Relaxed structures: amorphous Hf40Lu30Zr16Ta14 oxide

A learned potential made each cell by melting and quenching, and DFT then relaxed it at 0 K.

A cell of the glass, with its volume free (Hf14Lu11O67Ta5Zr5), relaxed in r2SCAN+rVV10:
102
Lattice="10.8304 0 0 0 10.8304 0 0 0 10.8304" pbc="T T T"
O 0.928 3.539 0.181
Lu 1.599 6.12 0.242
O 6.518 5.753 0.406
O 0.002 7.771 0.563
O 5.169 3.591 0.928
O 5.081 9.027 1.12
O 2.461 8.018 1.206
O 3.323 5.202 1.269
Hf 0.886 9.508 1.297
O 9.567 9.963 1.303
O 7.406 1.461 1.362
Lu 7.198 3.577 1.406
Lu 9.033 6.01 1.49
Hf 5.842 0.191 1.637
Hf 9.424 1.123 1.576
O 7.791 7.796 1.634
O 0.608 0.852 1.704
O 2.672 2.533 1.794
O 0.389 5.514 1.925
Zr 0.977 3.567 2.203
O 9.77 2.982 2.484
Hf 4.075 3.597 2.725
Hf 3.78 8.666 2.693
O 2.362 10.168 2.663
Ta 8.928 8.842 2.82
O 7.245 10.008 2.78
O 5.211 1.826 2.892
O 7.803 4.753 3.025
O 9.615 7.097 3.234
O 0.105 9.207 3.308
O 4.82 10.304 3.402
O 2.287 4.777 3.722
O 5.327 7.773 3.716
O 9.7 0.784 3.804
O 5.249 4.849 3.838
Hf 0.979 0.176 3.917
O 1.062 2.287 3.921
Lu 0.779 6.597 3.867
O 2.635 7.781 4.211
Ta 9.85 2.597 4.534
O 3.617 2.789 4.62
Hf 6.359 9.306 4.621
O 8.452 8.994 4.655
Hf 4.413 1.004 4.758
O 10.67 4.427 4.763
Hf 6.982 4.796 4.935
Lu 4.1 6.261 4.937
O 6.528 0.615 5.125
O 2.593 0.196 5.167
O 8.114 2.827 5.258
Hf 1.787 3.611 5.498
O 8.486 5.887 5.464
O 4.665 9.318 5.864
O 10.814 2.042 6.078
O 5.906 6.306 6.089
O 0.951 6.749 6.101
O 0.495 10.113 6.135
Lu 2.532 8.976 6.176
O 3.181 4.893 6.413
O 6.22 3.486 6.52
Ta 6.94 1.673 6.621
O 7.051 9.078 6.649
Lu 9.234 9.411 6.628
Zr 9.954 5.623 6.665
O 4.937 1.307 6.864
O 2.542 2.359 6.863
O 3.554 7.354 7.194
O 8.524 0.737 7.272
Hf 1.332 0.91 7.295
O 0.768 4.356 7.27
Hf 5.583 7.941 7.346
O 9.635 7.452 7.477
Lu 4.306 3.531 7.66
Zr 2.005 6.012 7.852
O 8.833 4.49 8.012
O 2.921 10.533 8.021
O 6.534 1.22 8.653
Ta 4.656 0.504 8.792
O 6.643 7.129 8.845
O 5.091 9.38 8.864
O 9.619 9.672 8.874
O 0.758 1.692 8.963
O 5.743 4.404 9.146
O 1.686 7.726 9.122
O 3.7 2.111 9.198
Lu 10.424 3.517 9.34
O 3.148 5.019 9.316
Hf 7.568 5.34 9.328
O 0.259 5.74 9.292
Hf 8.305 0.253 9.379
Zr 10.293 7.779 9.413
Lu 3.299 8.879 10.06
O 8.658 6.896 10.207
O 9.357 1.556 10.395
O 4.526 7.068 10.397
O 7.194 9.958 10.579
O 1.753 10.289 10.556
O 4.525 0.377 10.743
Lu 2.149 1.59 10.727
Ta 4.653 5.169 10.664
O 8.646 4.26 10.76
Zr 6.524 8.003 10.811

A cell of the glass, with its volume free (Hf14Lu10O65Ta4Zr6), relaxed in r2SCAN+rVV10:
99
Lattice="11.0257 0 0 0 11.0257 0 0 0 11.0257" pbc="T T T"
Zr 0.804 4.68 0.14
O 9.546 5.182 0.45
Hf 6.404 2.23 0.543
Lu 1.062 8.492 0.474
O 5.159 0.651 0.7
O 10.97 2.852 0.686
O 4.392 3.207 0.836
O 6.685 4.391 0.777
O 8.113 7.591 0.984
O 2.28 0.917 1.121
O 5.756 9.127 1.138
O 2.94 9.11 1.194
O 8.142 10.817 1.321
Hf 0.396 1.006 1.456
O 4.87 6.734 1.542
Hf 9.223 9.266 1.69
O 0.087 10.043 1.676
O 2.026 4.703 1.782
Hf 8.251 4.776 2.034
O 10.759 7.502 2.092
Lu 4.985 4.729 2.225
Lu 3.723 1.699 2.402
Zr 4.279 8.498 2.444
Lu 6.351 10.825 2.431
O 6.001 2.051 2.573
O 8.74 3.004 2.565
O 10.191 0.816 3.204
O 4.16 10.747 3.202
O 1.317 2.239 3.517
O 10.85 4.534 3.542
O 6.699 4.604 3.484
O 8.706 6.138 3.472
O 3.848 3.54 3.67
Hf 1.931 4.224 3.766
Hf 10.642 6.598 3.831
O 8.953 9.307 3.762
O 5.916 9.011 3.89
Hf 10.106 2.7 3.958
O 1.649 6.182 4.319
O 3.369 8.341 4.297
O 6.754 0.391 4.495
Lu 6.291 2.537 4.655
Zr 10.47 10.503 4.72
O 1.439 10.739 4.896
O 8.481 3.129 5.249
O 0.148 8.235 5.19
Hf 7.37 9.641 5.219
Zr 4.225 10.106 5.158
Lu 7.821 5.233 5.294
Hf 1.73 1.505 5.748
O 10.598 1.567 5.673
O 3.777 1.043 5.844
O 1.605 3.561 5.835
O 5.689 4.345 5.793
O 9.852 6.019 5.826
Zr 2.262 7.501 5.783
O 8.881 10.781 5.999
O 8.317 8.066 6.397
O 5.755 9.757 6.498
O 3.285 5.971 6.684
O 6.701 1.77 6.831
O 3.181 9.039 6.778
Hf 8.686 1.717 6.862
Ta 10.312 7.543 6.916
O 5.485 7.165 7.198
Ta 4.988 5.222 7.274
O 0.937 6.715 7.343
O 7.2 5.331 7.471
O 1.422 0.797 7.635
O 10.777 9.348 7.578
O 3.816 3.64 7.743
Lu 4.794 1.495 7.844
Lu 1.678 4.638 7.77
Zr 7.387 7.287 8.037
O 8.835 3.17 8.243
Hf 4.67 8.856 8.213
O 9.749 0.803 8.403
O 9.479 7.052 8.61
Ta 0.378 10.738 8.719
O 4.598 10.688 8.838
O 0.206 3.829 9.243
O 5.265 5.139 9.212
O 6.588 8.67 9.201
Lu 7.345 4.226 9.442
O 3.259 1.781 9.579
O 5.847 2.609 9.599
Hf 9.978 2.356 9.822
O 1.649 9.777 9.76
Hf 3.946 3.565 9.936
O 2.42 4.838 9.905
O 4.261 7.952 9.933
O 7.54 6.384 9.969
O 11.006 0.645 10.462
O 0.36 6.619 10.582
Ta 9.414 6.968 10.63
O 9.96 8.795 10.723
Lu 3.466 10.847 10.666
O 8.241 2.543 10.759
Hf 5.958 7.61 10.955

A cell of the glass, with its volume free (Hf13Lu10O66Ta6Zr5), relaxed in r2SCAN+rVV10:
100
Lattice="10.9288 0 0 0 10.9288 0 0 0 10.9288" pbc="T T T"
O 10.273 6.178 0.207
Ta 4.189 2.645 0.285
O 7.869 9.448 0.292
O 5.218 9.82 0.253
O 3.415 6.349 0.478
O 7.749 4.008 0.568
O 1.368 4.348 0.606
Hf 0.851 0.962 0.669
Lu 9.115 7.831 0.924
Lu 1.31 6.529 1.009
O 5.768 6.977 1.027
O 4.928 4.29 1.114
O 2.186 10.422 1.139
Hf 6.712 10.91 1.135
O 5.661 1.738 1.167
Lu 9.723 4.428 1.444
O 2.738 2.341 1.503
O 10.874 2.504 1.662
O 0.076 8.032 2.067
Ta 4.362 6.396 2.27
O 0.006 0.109 2.45
O 8.606 6.353 2.408
Lu 6.594 3.265 2.495
O 3.12 8.026 2.544
O 8.14 0.352 2.571
Hf 1.656 3.687 2.748
O 0.394 5.316 2.7
O 3.064 5.152 2.81
Hf 1.216 9.531 2.826
O 5.856 10.103 2.797
O 8.636 3.254 3.004
O 6.122 5.344 3.032
Zr 9.735 1.588 3.399
O 5.281 2.366 3.877
O 5.22 7.448 3.908
Zr 4.259 9.385 3.867
Ta 7.331 6.601 3.962
Lu 10.566 6.846 3.996
O 7.897 8.449 3.964
O 0.197 3.072 4.125
O 2.568 10.442 4.07
Hf 7.331 10.39 4.271
O 0.476 8.816 4.583
O 2.539 2.986 4.711
O 8.891 5.768 4.796
O 8.286 1.241 4.868
O 10.853 0.793 5.221
O 4.305 5.07 5.227
O 5.525 10.331 5.221
Ta 4.498 3.25 5.292
O 1.228 6.054 5.251
O 6.671 6.172 5.732
O 3.506 8.573 5.67
Ta 0.88 2.566 5.869
Zr 4.68 6.935 6.028
Lu 1.67 9.815 6.034
O 6.273 3.487 6.251
Lu 8.294 4.409 6.336
O 7.853 10.205 6.302
O 9.925 2.81 6.534
Hf 9.284 0.741 6.59
O 1.796 1.11 6.75
O 3.95 2.738 7.074
Ta 1.156 5.99 7.06
O 10.193 5.785 7.243
Hf 5.974 9.941 7.177
O 1.302 3.91 7.307
O 3.284 6.12 7.431
O 5.758 8.008 7.357
O 1.144 7.974 7.459
O 4.546 0.189 7.857
O 10.275 10.368 7.861
Lu 5.285 4.138 8.103
Zr 3.054 1.381 8.375
O 8.476 1.354 8.358
O 7.707 4.56 8.46
O 2.153 10.38 8.837
O 7.073 9.895 8.853
Hf 0.531 9.117 9.064
O 1.349 5.832 9.203
Lu 9.38 6.034 9.216
O 5.185 5.926 9.346
O 4.158 8.448 9.292
Hf 3.246 6.735 9.438
O 3.335 3.445 9.57
O 9.679 8.318 9.563
Hf 8.822 10.52 9.594
Zr 8.069 2.836 9.711
Hf 1.082 3.828 9.675
O 1.241 1.846 9.783
O 5.952 3.154 9.837
O 9.951 3.809 9.873
Lu 6.218 8.28 9.979
O 3.79 0.966 10.321
O 7.707 6.709 10.364
O 1.838 8.21 10.394
Hf 3.348 9.869 10.476
O 10.674 10.562 10.568
O 8.073 1.101 10.825
Hf 6.325 5.317 10.887

A cell of the glass, with its volume free (Hf14Lu10O65Ta4Zr6), relaxed in r2SCAN+rVV10:
99
Lattice="10.8898 0 0 0 10.8898 0 0 0 10.8898" pbc="T T T"
O 9.351 8.21 0.018
O 4.216 2.254 0.131
O 9.416 3.406 0.095
O 3.493 10.164 0.209
O 6.42 9.262 0.46
O 1.234 3.889 0.744
Hf 0.039 2.074 0.756
O 6.9 4.252 0.838
O 0.984 6.549 0.835
Lu 2.327 8.449 0.973
Hf 5.899 2.464 1.238
Zr 3.118 0.903 1.319
O 10.393 0.14 1.355
O 9.602 5.567 1.509
Hf 2.427 5.229 1.693
O 6.492 0.6 1.893
Lu 5.607 5.967 1.93
O 3.554 6.918 1.877
Hf 9.954 7.5 1.856
O 4.269 4.315 2.057
O 0.521 8.812 2.186
Hf 8.464 4.068 2.332
Ta 6.8 9.633 2.25
O 8.194 8.341 2.364
O 1.441 1.521 2.487
O 10.136 2.894 2.486
O 2.667 10.079 2.629
O 4.412 1.716 2.747
O 6.905 2.928 3.008
O 7.344 5.72 3.125
O 5.263 8.961 3.072
Hf 0.672 10.566 3.194
O 1.79 4.458 3.457
O 10.136 6.943 3.792
O 7.659 10.48 3.918
Lu 3.728 3.411 3.996
Lu 6.25 1.261 4.194
Zr 0.426 2.867 4.201
O 10.451 0.975 4.322
Hf 3.712 9.427 4.32
O 9.077 4.164 4.403
O 2.288 7.819 4.568
Hf 8.415 6.274 4.714
O 10.653 9.457 4.928
O 4.48 5.117 5.081
O 2.021 10.551 5.096
O 4.614 0.055 5.218
O 2.283 2.37 5.208
O 8.098 1.795 5.437
Hf 0.389 7.462 5.39
O 7.879 7.997 5.395
Hf 8.96 10.727 5.405
O 5.055 2.559 5.596
O 4.682 8.208 5.696
Zr 3.494 6.628 5.832
O 10.528 3.009 6.113
O 10.047 6.039 6.058
Ta 8.622 3.415 6.232
O 7.512 5.082 6.306
Hf 3.649 1.386 6.545
Ta 1.01 10.27 6.68
O 1.717 6.561 6.796
Lu 6.521 8.677 6.802
O 7.508 10.527 6.789
Lu 5.446 4.187 7.015
O 10.26 0.306 7.057
O 0.097 8.555 7.185
O 1.85 0.921 7.578
O 4.334 6.075 7.623
O 2.489 9.278 7.565
O 7.138 2.796 7.697
Lu 9.132 6.132 7.93
O 4.891 0.347 8.013
O 3.764 2.967 7.985
Lu 0.106 2.235 8.096
O 9.265 3.834 8.132
O 7.891 7.757 8.169
Lu 6.936 0.773 8.562
Zr 1.409 7.677 8.594
O 5.492 8.202 8.836
O 5.994 4.865 9.072
O 0.041 6.353 9.059
Lu 3.955 9.688 9.121
O 1.041 3.787 9.155
Ta 4.731 6.345 9.497
O 8.155 10.083 9.572
Hf 7.682 3.826 9.724
O 10.227 1.201 9.822
Hf 2.856 3.213 9.781
O 3.122 7.607 9.78
O 0.869 9.183 9.931
O 8.543 5.694 9.95
Hf 7.495 8.09 10.083
O 6.912 2.039 10.367
O 3.509 5.078 10.398
Zr 10.026 10.159 10.386
Zr 10.647 5.111 10.633
O 1.843 1.578 10.696
O 5.993 6.756 10.884

A cell of the glass, with its volume free (Hf14Lu11O67Ta5Zr5), relaxed in r2SCAN+rVV10:
102
Lattice="10.9 0 0 0 10.9 0 0 0 10.9" pbc="T T T"
O 9.316 6.253 0.102
Hf 10.301 1.186 0.247
O 3.332 6.308 0.328
O 4.456 1.631 0.431
O 1.36 1.356 0.467
Ta 8.444 4.524 0.608
Lu 0.58 5.881 0.643
Lu 2.611 3.177 0.672
Lu 7.625 7.817 0.654
O 9.446 2.889 0.993
Lu 3.04 10.836 1.132
O 6.958 5.819 1.22
O 6.918 1.103 1.429
O 4.874 4.206 1.652
O 3.406 8.657 1.745
O 2.016 4.75 2.038
O 9.145 8.534 2.027
O 9.982 0.461 2.098
Zr 5.494 2.329 2.134
O 9.762 5.191 2.198
O 1.022 7.354 2.174
O 6.544 8.954 2.157
O 7.381 3.718 2.513
Lu 8.054 10.398 2.496
O 4.922 6.817 2.565
O 3.282 2.388 2.711
O 4.688 0.009 2.78
Hf 2.873 6.642 2.795
O 2.129 0.11 3.197
Hf 6.083 5.312 3.189
Hf 4.904 8.836 3.164
Hf 10.313 7.691 3.266
Hf 9.362 3.59 3.395
O 0.292 2.696 3.485
Hf 0.333 0.579 3.714
Zr 2.154 3.777 3.841
O 7.416 6.66 3.834
O 10.877 9.453 4
O 5.391 2.234 4.239
O 3.942 4.926 4.152
Hf 3.691 0.899 4.311
O 1.373 5.685 4.294
O 3.287 7.879 4.318
O 8.329 2.084 4.484
O 8.154 10.062 4.604
O 9.38 4.716 4.966
O 6.565 4.554 5.146
O 5.431 9.409 5.143
O 2.373 2.208 5.178
O 9.968 7.304 5.318
Ta 6.878 2.546 5.589
Hf 8.133 6.175 5.592
O 0.161 0.696 5.733
O 3.195 10.723 5.946
Hf 0.921 6.395 6.098
Ta 7.055 9.885 6.097
O 6.392 0.846 6.229
Lu 10.548 9.448 6.184
Lu 4.482 4.968 6.283
Lu 3.618 8.531 6.367
O 5.239 6.91 6.49
O 7.574 8.06 6.529
O 1.446 8.235 6.612
O 2.585 5.692 6.94
Zr 2.029 1.183 7.053
O 8.136 2.941 7.067
O 8.819 10.566 7.076
O 5.618 3.283 7.192
O 3.178 3.107 7.345
Lu 9.726 1.611 7.391
O 10.867 5.387 7.487
O 7.811 5.699 7.587
O 0.678 2.454 7.901
O 0.923 10.482 7.955
Zr 6.156 7.428 8.248
O 10.049 8.512 8.155
O 6.62 9.757 8.212
Lu 1.596 4.307 8.406
O 4.148 8.181 8.515
O 3.444 0.913 8.634
Hf 7.199 3.965 8.6
Ta 4.437 2.462 8.664
O 5.66 5.393 8.853
Lu 9.551 6.403 8.857
Hf 8.569 9.775 8.98
O 6.233 1.87 9.121
Ta 0.738 9.088 9.309
O 9.231 1.001 9.399
O 7.953 7.816 9.366
O 8.948 4.282 9.585
O 0.757 7.188 9.742
O 3.827 3.816 9.865
O 1.074 4.168 10.428
O 2.228 9.529 10.376
O 10.403 9.907 10.415
O 5.674 7.366 10.485
Hf 3.81 8.192 10.532
Zr 6.155 0.377 10.561
O 6.758 3.866 10.65
O 4.768 9.966 10.833
Hf 5.2 5.381 10.888
O 7.743 10.039 10.856

A cell of the glass, with its volume free (Hf13Lu9O64Ta5Zr6), relaxed in r2SCAN+rVV10:
97
Lattice="10.7581 0 0 0 10.7581 0 0 0 10.7581" pbc="T T T"
Hf 9.116 6.165 0.04
O 6.008 2.492 0.442
Hf 3.981 9.419 0.414
O 0.104 7.013 0.523
O 2.021 9.451 0.533
Ta 6.477 4.344 0.664
O 3.425 7.391 0.676
O 8.43 4.223 0.922
O 0.392 3.136 0.977
O 3.173 2.602 1.052
O 4.995 5.46 1.109
O 9.999 9.928 1.307
O 7.33 10.24 1.367
Hf 7.143 8.246 1.587
O 8.291 6.585 1.848
O 8.796 1.844 1.875
Ta 1.831 3.476 2.084
O 2.33 5.219 2.065
Lu 0.692 8.571 2.064
O 4.418 10.424 2.115
Lu 6.057 1.071 2.184
Hf 3.862 6.497 2.476
O 5.313 7.94 2.504
O 6.547 3.973 2.568
Hf 8.94 10.746 2.833
Lu 8.794 3.729 3.179
O 0.227 3.977 3.427
O 2.589 7.827 3.439
O 8.173 8.685 3.358
O 10.683 7.125 3.574
O 4.834 2.158 3.654
O 10.655 9.874 3.68
O 7.123 0.252 3.882
O 2.308 2.806 3.861
Lu 4.122 9.284 3.95
O 4.53 5.558 4.234
O 8.126 5.556 4.256
Ta 8.968 7.169 4.345
Hf 5.748 3.852 4.427
O 9.667 1.258 4.518
O 2.426 10.68 4.456
O 7.483 2.801 4.729
Hf 3.622 1.517 5.09
Ta 0.912 3.571 5.19
O 5.673 8.141 5.178
Hf 0.566 0.043 5.253
Lu 1.37 7.196 5.259
O 9.767 3.672 5.596
Lu 6.898 9.818 5.614
O 1.863 5.09 5.661
O 4.682 10.619 5.71
O 8.517 8.42 5.894
O 1.682 1.91 5.957
O 10.064 6.542 5.982
Ta 8.629 2.055 6.105
O 4.74 2.936 6.078
O 6.326 5.032 6.07
Hf 4.954 6.552 6.066
O 0.583 9.03 6.173
O 3.283 7.888 6.255
O 7.39 0.813 6.839
O 10.207 1.06 6.947
O 3.993 5.111 7.329
O 7.893 3.364 7.448
O 0.61 3.626 7.427
Hf 9.943 8.155 7.424
Zr 3.804 9.478 7.446
Lu 9.504 4.905 7.519
Hf 5.722 3.882 7.619
O 2.475 0.166 7.728
O 5.853 9.513 7.938
Zr 2.132 4.908 8.002
O 0.85 6.534 7.961
Zr 1.137 1.641 8.134
O 5.685 6.808 8.054
O 8.332 9.471 8.348
O 5.507 2.024 8.389
O 8.78 6.752 8.479
Zr 6.675 0.487 8.777
O 2.668 2.903 8.841
O 0.192 9.017 8.932
Hf 7.118 7.943 8.965
O 3.547 8.411 9.123
O 5.164 4.242 9.63
O 9.715 4.384 9.621
O 2.727 5.69 9.718
O 8.204 1.202 9.832
O 0.056 1.326 9.76
Zr 4.601 6.405 9.942
Lu 1.58 7.643 9.852
O 4.727 0.284 10.067
Zr 4.181 2.295 10.088
Lu 9.593 10.167 10.055
O 6.984 5.858 10.222
O 5.761 8.229 10.558
O 8.357 8.155 10.606
Hf 9.505 2.634 10.733
